Relaxed structures from a DFT study of the 180° domain wall on (10-10) in wurtzite Al0.917Yb0.083N

They can include metastable forms and reference structures, such as a clean host or a free molecule. Learned potentials proposed many of the starting structures, and made any amorphous part.

The alloy with the wall at one place (Al99N108Yb9), relaxed in r2SCAN+rVV10:
216
Lattice="10.0433 0 0 0 9.4708 0 0.0738 1.5766 24.655" pbc="T T T"
N 2.645 8.562 0.924
N 7.705 8.588 0.922
Yb 9.949 8.59 0.915
N 2.783 2.304 0.973
Al 4.703 2.298 0.962
N 7.8 2.28 0.985
Al 9.73 2.317 0.99
Al 4.74 5.411 0.974
N 7.818 5.426 0.959
Al 9.736 5.388 0.991
Al 4.682 8.586 0.959
N 2.853 5.43 1.148
Al 2.241 0.725 1.849
N 5.283 0.714 1.782
Al 7.182 0.694 1.805
N 5.334 3.845 1.844
Al 7.217 3.853 1.833
N 5.289 6.999 1.811
Al 7.201 7.013 1.816
N 0.284 3.853 1.866
Al 2.195 3.872 1.881
N 0.373 0.912 1.99
N 0.371 6.797 1.979
Al 2.24 6.959 1.951
N 2.903 0.479 3.572
Al 4.77 0.655 3.592
N 7.777 0.71 3.63
N 7.773 3.866 3.643
N 2.871 4.002 3.621
Al 4.728 6.991 3.627
N 7.839 6.984 3.633
Al 9.667 0.745 3.697
Al 4.746 3.89 3.658
Al 9.681 3.867 3.68
N 2.822 7.017 3.741
Al 9.732 6.951 3.707
N 5.427 8.562 4.342
Al 7.283 8.575 4.505
Yb 2.263 2.235 4.622
N 0.091 2.304 4.625
N 5.24 2.26 4.59
Al 7.211 2.286 4.555
N 0.296 5.402 4.613
N 5.323 5.448 4.586
Al 7.226 5.434 4.552
Al 2.214 5.454 4.589
N 0.226 8.596 4.552
Al 2.15 8.552 4.566
N 7.842 5.4 6.335
N 7.779 2.319 6.361
Al 9.671 2.308 6.431
N 2.799 5.43 6.401
Al 4.722 5.395 6.41
Al 9.737 5.409 6.401
N 2.602 8.614 6.409
Yb 4.789 8.597 6.388
N 7.758 8.594 6.394
Al 9.728 8.598 6.4
Al 4.761 2.321 6.489
N 2.881 2.277 6.672
N 0.254 0.723 7.3
Al 7.268 0.781 7.303
N 0.291 3.858 7.329
N 5.332 3.883 7.327
Al 7.227 3.876 7.29
Al 7.271 6.923 7.279
N 0.258 7 7.284
Al 2.15 6.995 7.286
Al 2.153 0.705 7.388
Al 2.212 3.885 7.366
N 5.385 6.822 7.421
N 5.399 0.87 7.458
N 7.929 0.904 9.034
N 7.918 6.814 9.016
Al 9.786 0.762 9.127
N 2.818 3.914 9.133
Al 4.722 3.877 9.132
N 7.829 3.867 9.092
Al 9.737 3.87 9.134
N 2.752 6.989 9.082
Al 9.778 6.955 9.105
N 2.741 0.698 9.196
Al 4.668 0.749 9.182
Al 4.672 6.961 9.152
N 0.315 2.318 10.05
N 5.321 2.309 10.042
Al 7.226 2.339 9.988
Al 2.218 2.358 10.014
N 0.321 5.42 10.045
Al 7.226 5.389 9.997
Al 2.187 8.538 10.019
N 5.156 8.585 10.013
Yb 7.325 8.591 10.04
Al 2.218 5.439 10.054
N 5.308 5.428 10.073
N 0.203 8.587 10.051
N 2.894 2.508 11.742
N 7.781 2.309 11.803
Al 9.695 2.308 11.837
Al 4.764 2.357 11.836
N 7.834 5.426 11.79
Al 9.744 5.434 11.839
N 2.841 8.388 11.762
Al 4.716 8.534 11.849
N 2.815 5.442 11.861
Al 4.722 5.429 11.873
Al 9.726 8.585 11.934
N 7.838 8.587 12.146
Al 2.199 3.912 12.741
Al 7.248 3.882 12.743
N 0.324 6.995 12.748
N 0.281 3.863 12.757
N 5.35 3.883 12.775
Al 7.231 6.924 12.782
Al 2.215 6.961 12.755
N 5.322 6.991 12.784
N 0.157 10.209 12.753
Yb 2.31 10.199 12.753
N 5.221 10.184 12.759
Al 7.209 10.25 12.792
N 7.863 0.971 14.528
N 7.846 3.872 14.546
N 7.936 6.733 14.478
Al 9.792 6.928 14.548
N 2.811 3.866 14.559
Al 4.708 3.868 14.559
Al 9.741 3.856 14.584
N 2.779 7.011 14.594
Al 4.697 7.005 14.601
Al 4.717 10.178 14.644
Al 9.733 10.275 14.58
N 2.848 10.173 14.828
Al 7.175 2.4 15.433
N 5.311 5.414 15.439
Yb 7.452 8.55 15.446
N 0.338 2.317 15.477
Al 2.262 2.321 15.514
N 5.252 2.31 15.451
N 0.316 5.405 15.462
Al 2.222 5.417 15.468
Al 7.244 5.365 15.469
N 0.167 8.596 15.461
Al 2.215 8.577 15.514
N 5.231 8.589 15.453
N 7.221 2.505 17.28
Al 5.376 5.428 17.323
Al 5.31 8.566 17.331
Al 0.435 2.31 17.373
N 2.361 2.319 17.386
Al 5.331 2.345 17.355
Al 0.37 5.413 17.352
N 2.275 5.405 17.366
N 7.317 5.453 17.387
Al 0.391 8.593 17.386
N 2.287 8.588 17.388
N 7.183 8.406 17.555
N 4.662 6.983 18.022
N 9.809 3.858 18.242
Al 2.826 6.986 18.205
N 9.866 6.996 18.238
Al 2.898 10.191 18.232
N 9.989 10.193 18.242
Al 2.901 3.877 18.261
N 4.791 3.898 18.291
Al 7.901 3.913 18.256
Al 7.965 6.945 18.319
N 4.848 10.186 18.281
Yb 7.824 10.236 18.349
N 2.277 3.826 20.037
Al 0.382 3.85 20.048
N 2.324 10.219 20.039
Al 5.402 3.821 20.118
N 7.326 3.84 20.101
Al 0.391 6.99 20.073
N 2.358 7 20.098
Yb 5.337 7.018 20.068
Al 0.434 10.195 20.071
N 7.512 6.974 20.155
Al 5.349 10.216 20.195
N 7.227 10.173 20.402
N 9.829 2.3 20.943
N 9.854 8.591 20.903
Al 2.89 2.298 20.984
N 4.784 2.306 21.033
Al 2.864 5.336 20.983
Al 7.969 5.393 21.025
N 9.864 5.405 20.977
Al 2.851 8.676 20.966
Al 7.911 2.3 21.087
N 4.751 5.254 21.127
Al 7.954 8.574 21.063
N 4.715 8.755 21.148
Al 0.398 2.3 22.749
N 2.211 5.2 22.717
Al 0.341 8.644 22.706
N 2.189 8.821 22.688
N 2.303 2.286 22.811
Al 5.405 2.293 22.849
Al 0.36 5.351 22.795
N 7.38 5.41 22.846
N 7.293 2.318 22.876
Al 5.455 5.391 22.876
Al 5.441 8.611 22.888
N 7.348 8.554 22.865
N 9.751 10.2 23.44
Al 2.915 3.811 23.706
N 4.843 3.847 23.743
N 9.844 3.816 23.726
Yb 2.719 7.021 23.691
N 4.96 6.995 23.736
Al 7.943 6.996 23.725
N 9.964 7.015 23.696
Al 2.907 10.213 23.657
N 4.829 10.185 23.738
Al 7.877 10.182 23.678
Al 7.93 3.842 23.753
